Relaxed structures from a DFT study of these cases:
- Si in place of one Co atom in the top plane of the Co/Si-terminated CoSi2(110) surface
- Si in place of one Co atom 1.9 Å below the Co/Si-terminated CoSi2(110) surface
- Si in place of one Co atom 3.8 Å below the Co/Si-terminated CoSi2(110) surface

They can include metastable forms, forms that only their symmetry keeps from distorting, and reference structures, such as a clean host or a free molecule. Many lattices were held, and may come from another functional. Learned potentials proposed many of the starting structures, and made any amorphous part.

A slab (23 Co and 49 Si atoms), relaxed in rev-vdW-DF2 with the first 24 atoms held:
72
Lattice="9.2596 0 0 -3.0865 8.73 0 0 0 23" pbc="T T F"
Si 0.772 1.091 5.5
Co 3.086 1.091 5.5
Si 5.401 1.091 5.5
Co 0 3.274 5.5
Si 2.315 3.274 5.5
Si 6.945 3.274 5.5
Si -0.772 5.456 5.5
Si 3.858 5.456 5.5
Co 6.173 5.456 5.5
Si 0.772 7.639 5.5
Co 3.086 7.639 5.5
Si 5.402 7.639 5.5
Co 0 0 7.39
Si 2.315 0 7.39
Si 6.945 0 7.39
Si -0.772 2.183 7.39
Si 3.858 2.183 7.39
Co 6.173 2.183 7.39
Si 0.772 4.365 7.39
Co 3.087 4.365 7.39
Si 5.401 4.365 7.39
Si -2.315 6.548 7.39
Co 0 6.548 7.39
Si 2.315 6.548 7.39
Si 0.77 1.09 9.29
Co 3.089 1.09 9.277
Si 5.4 1.099 9.295
Co -0.002 3.276 9.277
Si 2.317 3.277 9.293
Si 6.937 3.273 9.295
Si -0.764 5.457 9.295
Si 3.856 5.453 9.293
Co 6.175 5.455 9.277
Si 0.773 7.631 9.295
Co 3.084 7.64 9.277
Si 5.403 7.641 9.29
Co 0 0 11.184
Si 6.934 0.007 11.159
Si 3.839 2.171 11.194
Co 6.157 2.194 11.195
Si 8.477 2.19 11.159
Si 0.767 4.343 11.194
Co 3.087 4.365 11.192
Si 5.406 4.387 11.194
Si -2.304 6.539 11.159
Co 0.016 6.536 11.195
Si 2.334 6.559 11.194
Si -0.76 8.722 11.159
Si 0.752 1.064 13.08
Co 3.041 1.055 13.061
Si 5.388 1.122 13.106
Co -0.019 3.219 13.061
Si 2.32 3.281 13.119
Si 6.911 3.276 13.106
Si 3.853 5.449 13.119
Si -0.737 5.453 13.106
Co 6.192 5.511 13.061
Si 0.786 7.607 13.106
Co 3.132 7.674 13.061
Si 5.421 7.666 13.079
Si 3.803 2.156 14.978
Co 6.123 2.218 14.988
Si 0.765 4.304 14.978
Co 3.086 4.365 14.983
Si 5.408 4.425 14.978
Co 0.05 6.512 14.988
Si 2.37 6.574 14.978
Si 2.535 0.008 15.077
Si -0.838 2.393 15.078
Si 7.01 6.336 15.078
Si 3.637 8.721 15.078
Si 0 -0.001 15.289

A slab (23 Co and 49 Si atoms), relaxed in rev-vdW-DF2 with the first 24 atoms held:
72
Lattice="9.2596 0 0 -3.0865 8.73 0 0 0 23" pbc="T T F"
Si 0.772 1.091 5.5
Co 3.086 1.091 5.5
Si 5.401 1.091 5.5
Co 0 3.274 5.5
Si 2.315 3.274 5.5
Si 6.945 3.274 5.5
Si -0.772 5.456 5.5
Si 3.858 5.456 5.5
Co 6.173 5.456 5.5
Si 0.772 7.639 5.5
Co 3.086 7.639 5.5
Si 5.402 7.639 5.5
Co 0 0 7.39
Si 2.315 0 7.39
Si 6.945 0 7.39
Si -0.772 2.183 7.39
Si 3.858 2.183 7.39
Co 6.173 2.183 7.39
Si 0.772 4.365 7.39
Co 3.087 4.365 7.39
Si 5.401 4.365 7.39
Si -2.315 6.548 7.39
Co 0 6.548 7.39
Si 2.315 6.548 7.39
Si 0.769 1.077 9.304
Co 3.086 1.092 9.277
Si 5.403 1.106 9.304
Co 0.005 3.271 9.284
Si 2.328 3.281 9.304
Si 6.951 3.256 9.283
Si -0.752 5.456 9.283
Si 3.838 5.457 9.283
Co 6.173 5.457 9.296
Si 0.758 7.632 9.304
Co 3.081 7.642 9.284
Si 5.394 7.657 9.283
Si 5.374 4.327 11.098
Si -2.289 6.586 11.098
Si 2.326 0.018 11.18
Si 6.92 0.005 11.174
Si -0.749 2.178 11.174
Si 3.845 2.166 11.18
Co 6.176 2.205 11.222
Si 0.783 4.345 11.174
Co 3.106 4.377 11.222
Co -0.02 6.537 11.222
Si 2.302 6.569 11.174
Co 6.168 8.708 11.222
Co 3.084 1.093 13.041
Co -0.007 3.278 13.051
Co 3.089 7.637 13.051
Si 0.778 1.093 13.153
Si 5.391 1.092 13.153
Si 6.987 3.115 13.166
Si 2.315 3.267 13.153
Si 3.69 5.446 13.167
Si -0.608 5.469 13.166
Si 6.171 5.458 13.177
Si 0.767 7.648 13.153
Si 5.355 7.8 13.167
Si 2.356 0.061 15.022
Si 3.814 2.124 15.022
Co 6.179 2.187 15.018
Co 3.084 4.375 15.018
Co -0.003 6.54 15.018
Co 6.163 8.729 15.018
Si -0.708 2.231 15.055
Si 0.747 4.288 15.055
Si 2.335 6.627 15.055
Si 3.79 8.685 15.055
Si 5.397 4.364 15.257
Si -2.315 6.553 15.257

A slab (23 Co and 49 Si atoms), relaxed in rev-vdW-DF2 with the first 24 atoms held:
72
Lattice="9.2596 0 0 -3.0865 8.73 0 0 0 23" pbc="T T F"
Si 0.772 1.091 5.5
Co 3.086 1.091 5.5
Si 5.401 1.091 5.5
Co 0 3.274 5.5
Si 2.315 3.274 5.5
Si 6.945 3.274 5.5
Si -0.772 5.456 5.5
Si 3.858 5.456 5.5
Co 6.173 5.456 5.5
Si 0.772 7.639 5.5
Co 3.086 7.639 5.5
Si 5.402 7.639 5.5
Co 0 0 7.39
Si 2.315 0 7.39
Si 6.945 0 7.39
Si -0.772 2.183 7.39
Si 3.858 2.183 7.39
Co 6.173 2.183 7.39
Si 0.772 4.365 7.39
Co 3.087 4.365 7.39
Si 5.401 4.365 7.39
Si -2.315 6.548 7.39
Co 0 6.548 7.39
Si 2.315 6.548 7.39
Si 0.763 1.066 9.306
Co 3.084 1.088 9.277
Si 5.401 1.109 9.293
Co 0.015 3.262 9.295
Si 2.332 3.279 9.293
Si 6.951 3.273 9.268
Si -0.762 5.456 9.279
Si 3.856 5.462 9.268
Co 6.173 5.455 9.301
Si 0.75 7.622 9.307
Co 3.071 7.649 9.296
Si 5.398 7.647 9.279
Si 2.315 0.001 11.146
Si 3.864 2.191 11.143
Si 6.925 0.028 11.169
Si -0.751 2.15 11.17
Co 6.182 2.23 11.183
Si 0.807 4.357 11.166
Co 3.13 4.391 11.182
Si 5.433 4.408 11.239
Co -0.048 6.522 11.216
Si 6.92 6.512 11.205
Si 2.28 6.558 11.173
Co 6.164 8.674 11.216
Co 3.091 1.095 12.989
Co -0.033 3.297 13.04
Si 0.766 1.096 13.101
Si 5.408 1.084 13.076
Si 2.305 3.276 13.074
Si 6.933 3.29 13.083
Si 3.878 5.449 13.084
Si -0.772 5.467 13.115
Si 0.777 7.635 13.102
Co 3.12 7.615 13.051
Si 5.414 7.642 13.116
Si 6.796 6.338 14.704
Si 5.425 4.401 14.849
Si 6.957 0.043 14.926
Si 2.445 0.182 14.947
Si -0.746 2.146 14.947
Co 6.179 2.207 14.905
Si 0.8 4.377 14.931
Co 3.105 4.375 14.905
Si 2.262 6.548 14.942
Si 3.859 2.181 14.95
Co -0.049 6.566 14.993
Co -3.05 8.695 14.994
Si -1.608 7.547 16.581

A slab (23 Co and 49 Si atoms), relaxed in rev-vdW-DF2 with the first 24 atoms held:
72
Lattice="9.2596 0 0 -3.0865 8.73 0 0 0 23" pbc="T T F"
Si 0.772 1.091 5.5
Co 3.086 1.091 5.5
Si 5.401 1.091 5.5
Co 0 3.274 5.5
Si 2.315 3.274 5.5
Si 6.945 3.274 5.5
Si -0.772 5.456 5.5
Si 3.858 5.456 5.5
Co 6.173 5.456 5.5
Si 0.772 7.639 5.5
Co 3.086 7.639 5.5
Si 5.402 7.639 5.5
Co 0 0 7.39
Si 2.315 0 7.39
Si 6.945 0 7.39
Si -0.772 2.183 7.39
Si 3.858 2.183 7.39
Co 6.173 2.183 7.39
Si 0.772 4.365 7.39
Co 3.087 4.365 7.39
Si 5.401 4.365 7.39
Si -2.315 6.548 7.39
Co 0 6.548 7.39
Si 2.315 6.548 7.39
Si 0.803 1.136 9.212
Si 5.37 7.594 9.212
Co 3.078 1.088 9.289
Si 5.393 1.116 9.293
Co -0.001 3.265 9.289
Si 2.327 3.292 9.302
Si 6.918 3.272 9.293
Si 3.846 5.438 9.302
Si -0.745 5.457 9.293
Co 6.174 5.465 9.29
Si 0.78 7.614 9.293
Co 3.095 7.642 9.289
Si 2.465 0.001 11.192
Si 3.852 2.186 11.211
Co 6.168 2.185 11.222
Si -0.822 2.323 11.191
Si 0.777 4.362 11.209
Co 3.086 4.365 11.204
Si 5.396 4.368 11.21
Si -2.266 6.407 11.192
Co 0.005 6.545 11.222
Si 2.32 6.544 11.21
Si 3.708 8.729 11.192
Si 0 0 11.285
Co 3.061 1.075 13.062
Co -0.006 3.243 13.061
Co 6.179 5.486 13.061
Co 3.112 7.655 13.062
Si 5.392 1.115 13.188
Si 2.329 3.292 13.153
Si 6.92 3.275 13.187
Si 3.843 5.437 13.153
Si -0.746 5.454 13.187
Si 0.781 7.615 13.188
Si 0.801 1.131 13.388
Si 5.371 7.598 13.388
Si 3.812 2.135 15.035
Co 6.155 2.196 15.033
Si 0.744 4.307 15.03
Co 3.086 4.365 15.012
Si 5.427 4.422 15.03
Co 0.018 6.533 15.033
Si 2.361 6.594 15.034
Co 0 0 15.125
Si 2.393 0.034 15.095
Si -0.767 2.264 15.09
Si 6.94 6.466 15.089
Si 3.779 8.695 15.095
